Relaxed crystal structures

LiBr·H2O (Cmcm), relaxed in r2SCAN+rVV10:
{"group": "Cmcm", "cell": {"a": 7.998, "b": 7.886, "c": 7.843}, "sites": [["Li", "4a", 0, 0, 0], ["Li", "4c", 0, 0.3056, 0.25], ["O", "8f", 0, 0.2583, -0.0019], ["H", "16h", 0.0955, 0.3072, 0.5624], ["Br", "8g", 0.2425, 0.0244, 0.25]]}

LiOH·H2O (Amm2), relaxed in r2SCAN:
{"group": "Amm2", "cell": {"a": 3.882, "b": 3.35, "c": 7.128}, "sites": [["Li", "2a", 0, 0, 0], ["O", "2b", 0.5, 0, 0.9002], ["H", "2b", 0.5, 0, 0.0352], ["O", "2a", 0, 0, 0.6526], ["H", "4c", 0.2036, 0, 0.7393]]}
